Relaxed structures: P63/mmc Ti(0001) on I4/m Ba2CaWO6(101)

8 cells of Ti(0001) on 2 of Ba2CaWO6(101), with [11-20] along [1-1-1]; the film is strained by +1.1% and +1.1% in the plane and −0.6% along its normal. The learned potential PET-MAD placed the film on the substrate, for up to three pairs of terminations. DFT then relaxed up to 6 Å on each side of the interface, with the rest of the substrate held and the rest of the film rigid, and the same atoms of each slab alone.

The interface (Ba16Ca8O48Ti40W8), relaxed in r2SCAN+rVV10:
120
Lattice="2.9624 5.1322 0 -8.8871 5.1322 0 0 0 43.2" pbc="T T F"
Ca -2.919 1.754 6.866
O -1.496 3.023 7.79
O 0.345 5.072 7.903
O -1.655 7.59 7.915
O 1.183 2.422 7.95
O -5.774 4.977 8.019
Ba -8.71 5.051 8.018
Ba -3.119 5.246 8.135
O -4.398 7.852 8.08
W -5.933 3.435 9.01
W 0.031 3.427 8.95
O -0.244 1.865 10.072
O 1.444 4.055 10.107
O -1.266 4.375 10.105
O -4.449 4.07 10.153
O -7.19 4.331 10.2
Ba -5.905 6.843 10.179
O -3.021 6.987 10.202
Ba -0.035 6.853 10.341
Ca -0.007 0.009 11.471
Ca -2.955 5.131 11.491
Ba -5.925 3.426 12.679
Ba 0 3.426 12.679
O -4.605 6.041 12.748
O 1.32 6.041 12.748
O -2.962 3.284 12.779
O -7.321 6.085 12.81
O -1.396 6.085 12.81
O -5.925 8.416 12.779
W -2.962 1.715 13.888
W -5.925 6.847 13.888
O -4.282 2.521 15.028
O -1.566 2.477 14.966
O -5.925 5.278 14.997
O 0 5.278 14.997
O -4.529 7.609 14.966
O -7.245 7.653 15.028
Ba 0 0.004 15.098
Ba -2.962 5.136 15.098
Ca -5.925 3.425 16.307
Ca 0 3.425 16.307
Ba -2.962 1.714 17.517
Ba -5.925 6.846 17.517
O 0 1.571 17.617
O -1.643 4.329 17.586
O -4.359 4.373 17.648
O 1.566 4.373 17.648
O -2.962 6.704 17.617
O -4.605 9.461 17.586
W 0 0.002 18.726
W -2.962 5.135 18.726
O -2.962 3.566 19.835
O -7.491 5.896 19.804
O -1.566 5.896 19.804
O -5.925 8.698 19.835
O -1.32 0.808 19.866
Ba -5.925 3.424 19.936
Ba 0 3.424 19.936
O -4.282 5.941 19.866
Ca -5.969 6.839 21.135
Ca -2.927 1.715 21.16
Ba -2.863 5.151 22.132
O -6.272 4.872 22.307
O -1.761 7.603 22.341
Ba -0.044 0.033 22.512
O -1.379 2.719 22.621
O 1.331 2.654 22.552
O 0.024 5.038 22.585
O -4.376 7.592 22.584
W -2.986 8.546 23.486
W 0.034 3.467 23.732
O -4.431 4.386 24.032
Ba -5.971 6.884 24.54
Ba -2.912 1.712 24.578
O -7.132 4.247 24.829
O 1.495 4.244 24.86
O -2.741 7.167 24.923
O 0.058 1.911 24.95
O -1.207 4.308 25.036
Ca -3.23 5.039 25.58
Ti -7.273 4.419 26.77
Ti 1.754 4.366 26.802
Ti 0.14 1.849 26.894
Ti -2.72 7.379 26.942
Ti -0.925 4.338 27.099
Ti -2.846 1.981 27.644
Ti -5.694 6.981 27.58
Ti -4.609 4.384 27.914
Ti -8.613 5.367 29.4
Ti -2.552 5.463 29.377
Ti 0.358 5.336 29.533
Ti -7.19 8.036 29.483
Ti -4.023 8.053 29.485
Ti -1.177 2.865 29.566
Ti -4.153 2.764 29.797
Ti -5.756 5.539 29.785
Ti -2.663 1.989 31.84
Ti 0.299 1.989 31.84
Ti -7.106 4.555 31.84
Ti -4.144 4.555 31.84
Ti -1.182 4.555 31.84
Ti 1.781 4.555 31.84
Ti -5.625 7.121 31.84
Ti -2.663 7.121 31.84
Ti -4.144 2.844 34.185
Ti -1.181 2.844 34.185
Ti -8.587 5.41 34.185
Ti -5.625 5.41 34.185
Ti -2.663 5.41 34.185
Ti 0.3 5.41 34.185
Ti -7.106 7.976 34.185
Ti -4.144 7.976 34.185
Ti -2.673 1.991 36.34
Ti 0.29 1.991 36.34
Ti -7.116 4.557 36.34
Ti -4.154 4.557 36.34
Ti -1.192 4.557 36.34
Ti 1.771 4.557 36.34
Ti -5.635 7.123 36.34
Ti -2.673 7.123 36.34

The strained slab of P63/mmc Ti(0001) alone (Ti40), relaxed in r2SCAN+rVV10:
40
Lattice="2.9624 5.1322 0 -8.8871 5.1322 0 0 0 22.4" pbc="T T F"
Ti -2.7 1.992 6.731
Ti 0.265 1.99 6.733
Ti -7.143 4.56 6.731
Ti -4.179 4.559 6.732
Ti -1.22 4.561 6.731
Ti 1.746 4.556 6.734
Ti -5.663 7.123 6.731
Ti -2.699 7.121 6.733
Ti -4.174 2.845 8.861
Ti -1.211 2.845 8.86
Ti -8.618 5.41 8.863
Ti -5.655 5.41 8.862
Ti -2.693 5.41 8.864
Ti 0.27 5.411 8.861
Ti -7.136 7.976 8.863
Ti -4.175 7.977 8.86
Ti -2.695 1.988 11.202
Ti 0.267 1.988 11.202
Ti -7.139 4.554 11.202
Ti -4.177 4.554 11.202
Ti -1.214 4.554 11.202
Ti 1.748 4.554 11.202
Ti -5.658 7.12 11.202
Ti -2.695 7.12 11.202
Ti -4.176 2.842 13.546
Ti -1.214 2.842 13.546
Ti -8.62 5.409 13.546
Ti -5.657 5.409 13.546
Ti -2.695 5.409 13.546
Ti 0.267 5.409 13.546
Ti -7.139 7.975 13.546
Ti -4.176 7.975 13.546
Ti -2.705 1.989 15.702
Ti 0.257 1.99 15.702
Ti -7.149 4.556 15.702
Ti -4.186 4.556 15.702
Ti -1.224 4.556 15.702
Ti 1.738 4.556 15.702
Ti -5.668 7.122 15.702
Ti -2.705 7.122 15.702
